Relaxed structures from a DFT study of Al on Si's site at the C core of the basal 90° Shockley partial in SiC (P63mc)

They can include metastable forms and reference structures, such as a clean host or a free molecule. Learned potentials proposed many of the starting structures, and made any amorphous part.

The defect in the dipole's cell (AlC448Si447, charge -1), relaxed in r2SCAN:
896
Lattice="19.5527 -20.1928 -1.5565 17.7566 20.1928 1.5522 0 0 12.3107" pbc="T T T"
C 8.889 -5.505 -0.064
C 17.577 -17.965 -0.014
Si 19.368 -17.342 -0.009
C 19.454 -15.449 -0.011
Si 15.939 -14.795 -0.012
Si 21.244 -14.824 -0.012
C 15.97 -12.905 -0.012
C 21.283 -12.921 -0.014
Si 14.206 -12.274 -0.012
Si 19.513 -12.288 -0.012
Si 24.855 -12.312 -0.02
C 14.205 -10.402 -0.013
C 19.521 -10.395 -0.012
C 24.865 -10.397 -0.014
Si 12.429 -9.79 -0.014
Si 17.743 -9.765 -0.011
Si 23.085 -9.756 -0.012
Si 28.434 -9.76 -0.016
C 12.412 -7.917 -0.019
C 17.721 -7.873 -0.01
C 23.076 -7.844 -0.01
C 28.442 -7.829 -0.009
Si 8.883 -7.352 -0.035
Si 14.171 -7.281 -0.012
Si 19.49 -7.24 -0.009
Si 24.858 -7.198 -0.009
Si 30.235 -7.205 -0.017
C 14.13 -5.406 -0.009
C 19.437 -5.351 -0.008
C 24.829 -5.285 -0.003
C 30.26 -5.286 -0.021
Si 10.644 -4.884 -0.02
Si 5.408 -4.813 -0.021
Si 15.874 -4.747 -0.006
Si 21.201 -4.706 -0.009
Si 32.081 -4.689 -0.012
Si 26.619 -4.618 0.031
C 10.653 -3.057 -0.01
C 5.487 -2.93 -0.018
C 15.776 -2.859 0.001
C 21.087 -2.811 -0.011
C 32.163 -2.782 -0.017
Si 13.989 -2.252 0.004
Si 3.788 -2.239 0.01
Si 19.266 -2.197 -0.005
Si 24.642 -2.116 0.012
Si 30.375 -2.107 -0.029
C 13.792 -0.373 0.03
C 19.059 -0.313 -0.002
C 36.009 -0.304 -0.006
C 26.564 -2.683 0.092
C 4.046 -0.348 0.071
Si 5.926 0.244 0.12
Si 11.998 0.24 0.085
Si 27.17 0.537 0.371
Si 9.408 0.207 1.198
C 8.071 -3.029 1.361
Si 25.079 0.535 1.404
C 8.971 2.095 1.408
C 20.227 -17.98 1.533
Si 22.037 -17.362 1.536
C 22.118 -15.465 1.529
C 16.805 -15.432 1.526
Si 23.922 -14.852 1.521
Si 18.584 -14.808 1.526
C 13.326 -12.882 1.528
C 18.623 -12.912 1.526
C 23.953 -12.938 1.521
Si 16.857 -12.281 1.526
Si 22.18 -12.296 1.525
C 11.549 -10.411 1.526
C 16.86 -10.398 1.526
C 22.191 -10.394 1.527
C 27.54 -10.407 1.522
Si 9.773 -9.807 1.523
Si 15.084 -9.775 1.527
Si 20.409 -9.762 1.528
Si 25.762 -9.755 1.524
C 9.765 -7.944 1.511
C 15.063 -7.893 1.525
C 20.391 -7.862 1.529
C 25.762 -7.831 1.529
Si 11.529 -7.324 1.525
Si 16.824 -7.255 1.529
Si 22.168 -7.226 1.529
Si 27.549 -7.188 1.534
C 6.256 -5.458 1.516
C 11.508 -5.465 1.529
C 16.773 -5.372 1.532
C 22.119 -5.331 1.531
C 27.557 -5.266 1.547
Si 8.03 -4.875 1.456
Si 13.241 -4.785 1.529
Si 18.526 -4.725 1.532
Si 23.892 -4.676 1.534
Si 29.384 -4.655 1.532
C 2.886 -2.872 1.542
C 13.167 -2.898 1.542
C 18.414 -2.833 1.534
C 23.776 -2.781 1.536
C 29.454 -2.758 1.533
Si 6.373 -2.358 1.525
Si 11.393 -2.31 1.527
Si 16.61 -2.215 1.541
Si 21.939 -2.175 1.533
Si 33.117 -2.173 1.527
C 21.695 -0.293 1.531
C 33.359 -0.28 1.5
Si 19.894 0.329 1.54
Si 35.16 0.336 1.524
Si 29.926 0.395 1.524
C 19.729 2.221 1.542
Si 10.774 2.748 1.51
Si 5.176 2.795 1.544
Si 21.47 2.865 1.54
Si 31.857 2.894 1.543
C 5.247 4.697 1.535
C 10.691 4.66 1.528
C 16.073 4.714 1.543
C 21.398 4.75 1.545
C 31.921 4.78 1.543
Si 7.061 5.304 1.503
Si 12.469 5.313 1.535
Si 17.838 5.355 1.543
Si 28.426 5.458 1.548
C 7.076 7.231 1.527
C 12.444 7.23 1.54
C 17.8 7.252 1.543
C 23.12 7.282 1.547
C 28.426 7.322 1.542
Si 10.654 7.857 1.538
Si 16.013 7.868 1.542
Si 21.342 7.887 1.544
Si 26.651 7.916 1.548
C 10.659 9.778 1.543
C 16.008 9.766 1.544
C 21.329 9.765 1.542
C 26.644 9.776 1.538
Si 14.229 10.403 1.544
Si 19.558 10.396 1.543
Si 24.867 10.383 1.54
C 24.866 12.25 1.535
C 14.252 12.311 1.547
C 19.572 12.286 1.544
Si 16.04 12.93 1.546
Si 21.347 12.898 1.542
C 16.096 14.825 1.549
C 21.388 14.779 1.543
Si 17.892 15.45 1.549
Si 27.661 -2.092 1.607
C 11.152 -0.432 1.598
C 1.341 -0.317 1.551
C 16.398 -0.332 1.56
Si 3.149 0.303 1.568
Si 14.574 0.288 1.583
C 3.345 2.194 1.553
C 14.407 2.18 1.56
C 30.083 2.289 1.558
C 24.912 2.386 1.551
Si 16.162 2.822 1.55
Si 26.663 2.991 1.602
C 26.666 4.847 1.573
Si 23.148 5.404 1.551
C 18.003 17.346 1.555
Si 16.256 17.994 1.552
C 28.156 -0.239 1.738
C 6.742 -0.524 1.757
C 8.275 -0.527 2.469
Si 8.808 -2.355 2.904
Si 8.882 -7.34 3.045
C 8.877 -5.482 3.02
Si 10.617 -4.831 3.05
Si 24.683 -2.119 3.044
C 24.412 -0.237 3.001
C 30.819 -0.248 3.015
Si 22.555 0.36 3.049
Si 7.949 2.717 2.965
C 7.955 4.642 3.025
C 17.571 -17.964 3.065
Si 19.363 -17.341 3.068
C 19.451 -15.447 3.066
Si 15.95 -14.781 3.066
Si 21.241 -14.822 3.065
C 15.977 -12.897 3.067
C 21.281 -12.92 3.064
Si 14.209 -12.276 3.068
Si 19.511 -12.288 3.066
Si 24.857 -12.313 3.057
C 14.207 -10.404 3.066
C 19.52 -10.395 3.067
C 24.867 -10.399 3.063
Si 12.432 -9.794 3.064
Si 17.742 -9.766 3.067
Si 23.086 -9.757 3.065
Si 28.434 -9.761 3.064
C 12.418 -7.927 3.059
C 17.72 -7.874 3.068
C 23.077 -7.845 3.068
C 28.442 -7.829 3.074
Si 14.173 -7.282 3.063
Si 19.489 -7.241 3.068
Si 24.859 -7.2 3.068
Si 30.235 -7.205 3.075
C 14.133 -5.407 3.064
C 19.435 -5.352 3.071
C 24.832 -5.289 3.069
C 30.262 -5.287 3.084
Si 5.41 -4.818 3.064
Si 15.873 -4.745 3.071
Si 21.199 -4.708 3.07
Si 32.088 -4.696 3.074
Si 26.622 -4.62 3.076
C 5.495 -2.941 3.072
C 10.573 -2.942 3.057
C 15.771 -2.853 3.078
C 21.081 -2.816 3.071
C 32.182 -2.801 3.078
C 26.572 -2.687 3.079
Si 3.785 -2.247 3.08
Si 13.978 -2.245 3.085
Si 19.263 -2.199 3.074
Si 30.412 -2.111 3.07
C 3.97 -0.35 3.109
C 13.702 -0.366 3.14
C 19.05 -0.315 3.073
C 35.998 -0.302 3.075
Si 5.767 0.241 3.145
Si 0.502 0.321 3.093
Si 17.249 0.312 3.087
Si 32.563 0.361 3.052
C 6.066 2.131 3.066
C 11.664 2.119 3.098
C 17.081 2.205 3.085
C 22.357 2.247 3.081
C 32.709 2.256 3.076
C 27.527 2.377 3.148
Si 13.456 2.779 3.089
Si 18.83 2.843 3.081
Si 24.072 2.93 3.101
Si 34.484 2.871 3.076
Si 29.277 2.999 3.093
C 13.379 4.681 3.08
C 18.745 4.731 3.081
C 24.032 4.801 3.101
C 29.3 4.851 3.083
Si 9.764 5.275 3.06
Si 15.157 5.333 3.081
Si 20.501 5.374 3.083
Si 25.783 5.445 3.107
Si 31.07 5.437 3.081
C 9.759 7.209 3.075
C 15.123 7.239 3.082
C 20.465 7.263 3.083
C 25.771 7.311 3.091
Si 7.98 7.86 3.068
Si 13.332 7.859 3.08
Si 18.683 7.878 3.082
Si 23.994 7.904 3.086
Si 29.311 7.919 3.082
C 13.333 9.769 3.083
C 18.673 9.765 3.082
C 23.984 9.769 3.08
Si 11.554 10.42 3.081
Si 16.898 10.398 3.082
Si 22.211 10.39 3.081
C 11.569 12.346 3.085
C 16.919 12.298 3.084
C 22.217 12.27 3.08
Si 18.699 12.918 3.084
Si 23.991 12.868 3.073
Si 13.367 12.952 3.084
C 18.753 14.807 3.086
C 13.412 14.853 3.085
Si 20.539 15.427 3.084
Si 15.222 15.467 3.087
C 15.327 17.366 3.088
Si 18.91 17.979 3.095
Si 11.817 0.221 3.187
Si 27.876 0.565 3.443
Si 8.341 0.215 4.292
C 8.056 -3.008 4.495
Si 29.97 0.541 4.472
C 8.795 2.081 4.502
C 20.225 -17.978 4.605
Si 22.033 -17.359 4.607
C 22.117 -15.463 4.602
C 16.803 -15.434 4.606
Si 18.584 -14.809 4.606
Si 23.921 -14.85 4.595
C 13.323 -12.889 4.607
C 18.622 -12.913 4.605
C 23.952 -12.937 4.596
Si 16.857 -12.28 4.606
Si 22.179 -12.296 4.602
C 11.55 -10.411 4.603
C 16.86 -10.397 4.606
C 22.191 -10.394 4.604
C 27.539 -10.409 4.599
Si 9.773 -9.808 4.598
Si 15.084 -9.774 4.605
Si 20.41 -9.761 4.605
Si 25.762 -9.755 4.603
C 9.766 -7.946 4.584
C 15.062 -7.891 4.604
C 20.393 -7.86 4.607
C 25.761 -7.829 4.608
Si 11.528 -7.322 4.589
Si 16.823 -7.255 4.606
Si 22.17 -7.223 4.607
Si 27.545 -7.179 4.613
C 6.257 -5.464 4.597
C 11.507 -5.461 4.582
C 16.772 -5.371 4.609
C 22.126 -5.325 4.608
C 27.534 -5.242 4.625
Si 8.021 -4.867 4.556
Si 13.247 -4.796 4.604
Si 18.525 -4.725 4.61
Si 23.904 -4.669 4.607
Si 29.339 -4.604 4.609
C 2.889 -2.866 4.62
C 13.181 -2.919 4.613
C 18.412 -2.834 4.613
C 23.81 -2.766 4.599
C 29.337 -2.629 4.605
Si 11.413 -2.364 4.626
Si 6.377 -2.298 4.608
Si 16.61 -2.215 4.617
Si 21.95 -2.172 4.603
Si 33.127 -2.174 4.609
C 1.357 -0.317 4.64
C 16.408 -0.331 4.624
C 21.696 -0.293 4.58
C 33.359 -0.281 4.607
Si 14.594 0.288 4.641
Si 19.894 0.328 4.602
Si 35.158 0.338 4.617
Si 25.119 0.387 4.6
C 3.364 2.189 4.633
C 14.404 2.18 4.624
C 19.727 2.22 4.617
C 24.959 2.285 4.633
C 30.141 2.391 4.621
Si 10.689 2.682 4.601
Si 5.204 2.781 4.626
Si 16.165 2.823 4.621
Si 21.466 2.865 4.617
Si 31.891 2.937 4.617
C 10.655 4.62 4.61
C 5.256 4.688 4.614
C 16.075 4.714 4.62
C 21.396 4.751 4.621
C 26.664 4.833 4.649
C 31.94 4.809 4.619
Si 7.068 5.291 4.587
Si 12.453 5.292 4.616
Si 17.841 5.356 4.62
Si 23.142 5.417 4.627
Si 28.426 5.448 4.631
C 7.08 7.222 4.604
C 12.437 7.216 4.618
C 17.801 7.252 4.621
C 23.116 7.29 4.624
C 28.427 7.315 4.623
Si 10.652 7.852 4.614
Si 16.013 7.869 4.62
Si 21.34 7.89 4.622
Si 26.652 7.914 4.626
C 10.659 9.775 4.618
C 16.008 9.766 4.621
C 21.328 9.767 4.62
C 26.644 9.774 4.616
Si 14.23 10.404 4.621
Si 19.557 10.396 4.621
Si 24.869 10.384 4.617
C 14.252 12.313 4.623
C 19.571 12.286 4.622
C 24.867 12.253 4.612
Si 16.04 12.93 4.623
Si 21.346 12.898 4.62
C 16.095 14.825 4.625
C 21.388 14.778 4.621
Si 17.891 15.451 4.626
C 18.002 17.349 4.632
Si 16.252 17.995 4.629
Si 27.38 -2.064 4.674
C 6.592 -0.403 4.687
Si 3.179 0.298 4.666
Si 26.669 2.973 4.676
C 11.024 -0.538 4.837
C 26.895 -0.232 4.799
C 9.481 -0.557 5.512
Si 8.974 -2.385 5.97
C 17.577 -17.965 6.141
Si 19.368 -17.342 6.145
C 19.454 -15.449 6.144
Si 15.939 -14.795 6.144
Si 21.244 -14.824 6.143
C 15.97 -12.905 6.144
C 21.283 -12.921 6.142
Si 14.206 -12.274 6.144
Si 19.513 -12.288 6.143
Si 24.855 -12.311 6.135
C 14.205 -10.402 6.143
C 19.521 -10.395 6.144
C 24.865 -10.397 6.141
Si 12.429 -9.79 6.142
Si 17.743 -9.765 6.144
Si 23.085 -9.756 6.143
Si 28.434 -9.76 6.14
C 12.412 -7.917 6.137
C 17.721 -7.873 6.145
C 23.076 -7.844 6.146
C 28.442 -7.829 6.146
Si 8.883 -7.353 6.12
Si 14.171 -7.281 6.143
Si 19.49 -7.24 6.146
Si 24.858 -7.198 6.147
Si 30.235 -7.205 6.138
C 8.889 -5.506 6.092
C 14.13 -5.406 6.147
C 19.437 -5.351 6.147
C 30.26 -5.286 6.134
Si 10.644 -4.887 6.136
Si 5.409 -4.812 6.134
Si 15.873 -4.747 6.149
Si 21.201 -4.706 6.146
Si 32.081 -4.689 6.144
C 10.651 -3.06 6.146
C 5.488 -2.928 6.135
C 21.087 -2.811 6.144
C 32.163 -2.782 6.139
Si 19.266 -2.197 6.15
Si 30.375 -2.107 6.126
C 24.235 -0.261 6.104
C 36.009 -0.303 6.149
C 30.641 -0.215 6.079
Si 22.491 0.351 6.13
Si 32.496 0.371 6.124
C 11.689 2.121 6.132
Si 7.958 2.72 6.094
C 7.958 4.645 6.125
Si 9.764 5.278 6.149
Si 7.979 7.86 6.146
C 24.829 -5.285 6.152
Si 26.619 -4.618 6.186
C 15.774 -2.857 6.156
C 26.564 -2.683 6.247
Si 13.986 -2.251 6.16
Si 3.79 -2.238 6.165
Si 24.642 -2.116 6.167
C 13.785 -0.366 6.184
C 4.051 -0.346 6.225
C 19.06 -0.313 6.152
Si 11.987 0.231 6.227
Si 0.497 0.323 6.166
Si 17.243 0.312 6.166
C 6.095 2.14 6.182
C 17.078 2.204 6.161
C 22.349 2.246 6.152
C 32.697 2.257 6.155
C 27.515 2.354 6.227
Si 13.467 2.791 6.155
Si 18.829 2.841 6.158
Si 24.067 2.934 6.155
Si 29.268 2.947 6.176
Si 34.48 2.868 6.158
C 13.384 4.688 6.156
C 18.744 4.729 6.159
C 24.03 4.803 6.159
C 29.294 4.82 6.169
Si 15.16 5.336 6.158
Si 20.502 5.373 6.161
Si 25.783 5.443 6.181
Si 31.064 5.425 6.16
C 9.759 7.212 6.151
C 15.125 7.24 6.158
C 20.465 7.262 6.161
C 25.77 7.309 6.167
Si 13.333 7.858 6.157
Si 18.683 7.877 6.16
Si 23.994 7.903 6.163
Si 29.311 7.92 6.16
C 13.335 9.767 6.158
C 18.673 9.765 6.16
C 23.984 9.769 6.157
Si 11.556 10.415 6.158
Si 16.898 10.398 6.16
Si 22.211 10.39 6.158
C 11.575 12.335 6.162
C 16.919 12.298 6.162
C 22.217 12.269 6.158
Si 13.369 12.949 6.164
Si 18.7 12.918 6.161
Si 23.991 12.866 6.153
C 13.417 14.849 6.167
C 18.753 14.809 6.164
Si 20.539 15.43 6.163
Si 15.225 15.466 6.166
C 15.334 17.365 6.169
Si 18.913 17.98 6.174
Si 5.933 0.244 6.278
Si 27.17 0.537 6.526
Si 9.404 0.206 7.364
C 8.07 -3.03 7.517
Si 8.029 -4.876 7.612
Si 25.079 0.534 7.559
C 8.968 2.094 7.57
C 20.227 -17.98 7.687
Si 22.037 -17.363 7.69
C 22.118 -15.466 7.683
C 16.806 -15.432 7.682
Si 23.922 -14.853 7.676
Si 18.585 -14.808 7.682
C 13.326 -12.882 7.683
C 18.623 -12.912 7.682
C 23.953 -12.939 7.676
Si 16.857 -12.281 7.682
Si 22.18 -12.296 7.68
C 11.549 -10.411 7.682
C 16.86 -10.398 7.682
C 22.191 -10.394 7.682
C 27.538 -10.403 7.677
Si 9.773 -9.807 7.679
Si 15.084 -9.775 7.682
Si 20.409 -9.762 7.683
Si 25.761 -9.753 7.68
C 9.765 -7.944 7.666
C 15.063 -7.893 7.681
C 20.391 -7.862 7.685
C 25.761 -7.829 7.685
Si 11.529 -7.324 7.681
Si 16.824 -7.255 7.684
Si 22.167 -7.225 7.685
Si 27.549 -7.187 7.69
C 6.256 -5.458 7.67
C 11.508 -5.465 7.685
C 16.773 -5.372 7.687
C 22.119 -5.33 7.687
C 27.557 -5.266 7.702
Si 13.241 -4.785 7.685
Si 18.526 -4.725 7.687
Si 23.892 -4.675 7.689
Si 29.385 -4.655 7.688
C 2.886 -2.872 7.695
C 13.167 -2.898 7.697
C 18.414 -2.833 7.689
C 23.776 -2.781 7.691
C 29.454 -2.758 7.688
Si 6.372 -2.358 7.681
Si 11.393 -2.31 7.681
Si 16.61 -2.215 7.697
Si 21.939 -2.175 7.688
Si 33.117 -2.173 7.682
C 11.152 -0.431 7.745
C 1.34 -0.317 7.705
C 16.397 -0.332 7.713
C 21.695 -0.293 7.686
C 33.359 -0.28 7.655
Si 3.148 0.303 7.721
Si 14.573 0.289 7.739
Si 19.894 0.329 7.696
Si 35.16 0.336 7.679
Si 29.926 0.395 7.68
C 3.341 2.194 7.701
C 14.403 2.18 7.699
C 19.729 2.221 7.697
C 30.083 2.289 7.714
C 24.913 2.386 7.707
Si 10.771 2.747 7.681
Si 5.171 2.796 7.694
Si 16.16 2.822 7.698
Si 21.47 2.865 7.695
Si 31.857 2.894 7.699
C 5.246 4.698 7.688
C 10.689 4.66 7.688
C 16.072 4.714 7.698
C 21.398 4.75 7.7
C 26.666 4.847 7.729
C 31.921 4.78 7.698
Si 7.06 5.304 7.667
Si 12.468 5.313 7.699
Si 17.838 5.355 7.698
Si 23.147 5.404 7.706
Si 28.426 5.458 7.703
C 7.076 7.231 7.681
C 12.444 7.23 7.697
C 17.8 7.252 7.698
C 23.12 7.282 7.702
C 28.427 7.322 7.698
Si 10.653 7.857 7.693
Si 16.012 7.868 7.699
Si 21.342 7.887 7.7
Si 26.651 7.916 7.703
C 10.659 9.778 7.695
C 16.008 9.766 7.699
C 21.329 9.765 7.698
C 26.644 9.776 7.694
Si 14.229 10.403 7.698
Si 19.558 10.396 7.699
Si 24.867 10.383 7.695
C 24.866 12.249 7.69
C 14.252 12.311 7.701
C 19.572 12.287 7.699
Si 16.04 12.93 7.701
Si 21.347 12.899 7.697
C 16.096 14.825 7.704
C 21.389 14.78 7.698
Si 17.892 15.45 7.704
C 18.003 17.346 7.71
Si 16.256 17.995 7.707
Si 27.661 -2.092 7.763
Si 26.663 2.991 7.758
C 6.739 -0.525 7.912
C 28.156 -0.239 7.893
C 8.271 -0.53 8.629
Si 8.806 -2.353 9.061
Si 7.923 2.709 9.134
C 17.572 -17.964 9.221
Si 19.365 -17.341 9.224
C 19.451 -15.448 9.222
Si 15.95 -14.781 9.222
Si 21.242 -14.823 9.221
C 15.977 -12.897 9.222
C 21.282 -12.92 9.219
Si 14.209 -12.276 9.223
Si 19.512 -12.288 9.221
Si 24.858 -12.313 9.213
C 14.207 -10.404 9.222
C 19.52 -10.396 9.222
C 24.866 -10.398 9.219
Si 12.432 -9.794 9.22
Si 17.742 -9.766 9.222
Si 23.086 -9.757 9.221
Si 28.434 -9.759 9.219
C 12.418 -7.927 9.215
C 17.72 -7.874 9.223
C 23.076 -7.845 9.223
C 28.442 -7.827 9.229
Si 8.883 -7.339 9.201
Si 14.173 -7.282 9.219
Si 19.489 -7.241 9.224
Si 24.859 -7.199 9.223
Si 30.235 -7.205 9.231
C 8.878 -5.481 9.175
C 14.133 -5.407 9.22
C 19.435 -5.352 9.226
C 24.832 -5.288 9.225
C 30.262 -5.287 9.239
Si 5.409 -4.819 9.219
Si 10.617 -4.828 9.206
Si 15.874 -4.745 9.226
Si 21.199 -4.708 9.225
Si 32.088 -4.696 9.229
Si 26.622 -4.62 9.231
C 5.492 -2.944 9.226
C 10.573 -2.937 9.213
C 15.772 -2.855 9.233
C 21.081 -2.816 9.226
C 32.182 -2.801 9.234
C 26.572 -2.687 9.234
Si 3.783 -2.248 9.235
Si 13.98 -2.245 9.241
Si 19.263 -2.198 9.229
Si 24.683 -2.12 9.2
Si 30.413 -2.111 9.225
C 19.049 -0.315 9.228
C 35.998 -0.302 9.23
C 24.411 -0.237 9.156
C 30.819 -0.248 9.17
Si 0.502 0.321 9.248
Si 17.247 0.312 9.241
Si 22.554 0.36 9.205
Si 32.563 0.361 9.207
C 6.04 2.13 9.21
C 11.714 2.096 9.175
C 17.076 2.205 9.237
C 22.357 2.247 9.237
C 32.709 2.256 9.231
Si 13.448 2.774 9.237
Si 18.826 2.843 9.235
Si 34.484 2.871 9.231
Si 29.277 2.999 9.248
C 7.954 4.642 9.182
C 13.38 4.683 9.237
C 18.744 4.731 9.236
C 29.3 4.851 9.238
Si 9.768 5.286 9.233
Si 15.153 5.333 9.238
Si 20.501 5.373 9.238
Si 31.07 5.437 9.237
C 9.754 7.224 9.222
C 15.125 7.24 9.237
C 20.465 7.262 9.238
C 25.77 7.311 9.246
Si 7.98 7.866 9.223
Si 13.334 7.863 9.238
Si 18.683 7.877 9.237
Si 23.994 7.904 9.241
Si 29.311 7.919 9.237
C 13.334 9.773 9.236
C 18.673 9.765 9.237
C 23.984 9.769 9.235
Si 11.553 10.42 9.237
Si 16.898 10.399 9.238
Si 22.211 10.39 9.236
C 11.569 12.347 9.24
C 16.919 12.298 9.239
C 22.217 12.27 9.235
Si 18.699 12.918 9.239
Si 23.99 12.868 9.229
Si 13.367 12.951 9.239
C 18.753 14.807 9.241
C 13.412 14.853 9.24
Si 20.539 15.427 9.239
Si 15.222 15.467 9.242
C 15.327 17.366 9.243
Si 18.91 17.979 9.249
C 3.964 -0.352 9.263
C 13.708 -0.371 9.293
Si 5.759 0.241 9.299
Si 11.829 0.238 9.329
C 27.527 2.377 9.304
Si 24.072 2.93 9.257
C 24.032 4.801 9.256
Si 25.783 5.445 9.262
Si 27.876 0.564 9.599
Si 8.318 0.219 10.456
Si 29.97 0.541 10.628
C 9.766 -7.946 10.739
Si 11.528 -7.321 10.744
C 11.507 -5.459 10.737
Si 8.02 -4.866 10.711
C 8.054 -3.008 10.651
C 21.695 -0.293 10.735
C 8.696 2.047 10.655
Si 7.069 5.291 10.742
C 20.226 -17.978 10.762
Si 22.034 -17.36 10.766
C 22.117 -15.464 10.758
C 16.804 -15.434 10.761
Si 23.921 -14.851 10.751
Si 18.584 -14.809 10.762
C 13.323 -12.889 10.762
C 18.623 -12.913 10.761
C 23.953 -12.938 10.752
Si 16.857 -12.281 10.762
Si 22.18 -12.296 10.757
C 11.55 -10.411 10.758
C 16.86 -10.397 10.762
C 22.191 -10.394 10.759
C 27.537 -10.404 10.755
Si 9.773 -9.808 10.754
Si 15.084 -9.774 10.76
Si 20.41 -9.761 10.761
Si 25.761 -9.753 10.758
C 15.062 -7.891 10.759
C 20.393 -7.86 10.762
C 25.76 -7.827 10.763
Si 16.824 -7.255 10.762
Si 22.17 -7.223 10.762
Si 27.544 -7.178 10.768
C 6.256 -5.464 10.752
C 16.772 -5.372 10.764
C 22.126 -5.325 10.764
C 27.534 -5.242 10.781
Si 13.247 -4.794 10.759
Si 18.526 -4.725 10.765
Si 23.903 -4.668 10.762
Si 29.339 -4.604 10.764
C 2.889 -2.867 10.776
C 13.182 -2.918 10.769
C 18.413 -2.834 10.768
C 23.81 -2.766 10.754
C 29.337 -2.629 10.761
Si 11.415 -2.352 10.782
Si 6.371 -2.3 10.763
Si 16.611 -2.215 10.772
Si 21.95 -2.172 10.758
Si 33.128 -2.174 10.764
Si 27.38 -2.064 10.829
C 6.577 -0.415 10.841
C 1.355 -0.318 10.796
C 16.409 -0.332 10.78
C 33.359 -0.281 10.762
Si 3.176 0.297 10.821
Si 14.593 0.289 10.797
Si 19.892 0.328 10.757
Si 35.158 0.337 10.772
Si 25.119 0.387 10.755
C 3.359 2.188 10.789
C 14.403 2.179 10.779
C 19.724 2.22 10.772
C 24.959 2.285 10.788
C 30.141 2.391 10.777
Al 10.668 2.667 10.763
Si 5.197 2.779 10.781
Si 16.159 2.823 10.776
Si 21.463 2.865 10.773
Si 31.891 2.937 10.773
Si 26.669 2.973 10.831
C 5.254 4.687 10.77
C 10.656 4.706 10.765
C 16.075 4.714 10.775
C 21.395 4.751 10.776
C 26.664 4.833 10.804
C 31.941 4.809 10.774
Si 12.438 5.301 10.771
Si 17.839 5.355 10.775
Si 23.141 5.416 10.782
Si 28.426 5.448 10.787
C 7.081 7.225 10.759
C 12.445 7.231 10.773
C 17.801 7.252 10.776
C 23.116 7.29 10.779
C 28.426 7.315 10.778
Si 10.653 7.852 10.77
Si 16.013 7.869 10.775
Si 21.339 7.89 10.777
Si 26.652 7.914 10.782
C 10.658 9.778 10.774
C 16.008 9.766 10.776
C 21.328 9.767 10.775
C 26.644 9.774 10.771
Si 14.229 10.405 10.776
Si 19.556 10.396 10.776
Si 24.869 10.385 10.772
C 14.252 12.314 10.778
C 19.571 12.286 10.777
C 24.867 12.254 10.767
Si 16.04 12.93 10.778
Si 21.346 12.897 10.775
C 16.095 14.826 10.78
C 21.387 14.777 10.776
Si 17.891 15.451 10.781
C 18.002 17.349 10.787
Si 16.252 17.995 10.784
C 11.03 -0.527 10.995
C 26.894 -0.232 10.954
C 9.479 -0.554 11.666
Si 8.975 -2.381 12.123
C 30.641 -0.215 12.235
Si 7.944 2.711 12.232
C 24.234 -0.261 12.259
Si 0.497 0.322 12.322
Si 17.242 0.312 12.321
Si 22.49 0.351 12.285
Si 32.496 0.371 12.28
C 6.079 2.139 12.345
C 17.074 2.204 12.318
C 22.348 2.246 12.307
C 32.697 2.257 12.31
Si 13.466 2.786 12.321
Si 18.826 2.84 12.314
Si 24.066 2.934 12.31
Si 29.268 2.947 12.331
Si 34.48 2.868 12.313
C 7.958 4.644 12.279
C 13.385 4.689 12.31
C 18.744 4.729 12.315
C 24.029 4.803 12.314
C 29.294 4.82 12.324
Si 9.768 5.291 12.288
Si 15.156 5.336 12.311
Si 20.501 5.372 12.316
Si 25.783 5.443 12.336
Si 31.064 5.425 12.315
C 9.754 7.227 12.315
C 15.127 7.242 12.314
C 20.465 7.262 12.316
C 25.77 7.309 12.323
Si 7.979 7.866 12.303
Si 13.335 7.862 12.31
Si 18.683 7.877 12.315
Si 23.994 7.903 12.318
Si 29.311 7.92 12.315
C 13.336 9.77 12.315
C 18.673 9.765 12.315
C 23.984 9.769 12.312
Si 11.556 10.415 12.313
Si 16.898 10.398 12.316
Si 22.211 10.39 12.314
C 11.575 12.335 12.318
C 16.918 12.298 12.317
C 22.217 12.269 12.313
Si 13.369 12.949 12.319
Si 18.699 12.918 12.317
Si 23.991 12.866 12.308
C 13.417 14.849 12.323
C 18.753 14.809 12.319
Si 20.539 15.43 12.318
Si 15.225 15.466 12.321
C 15.334 17.365 12.324
Si 18.912 17.98 12.329
C 11.747 2.095 12.369
C 27.515 2.354 12.382
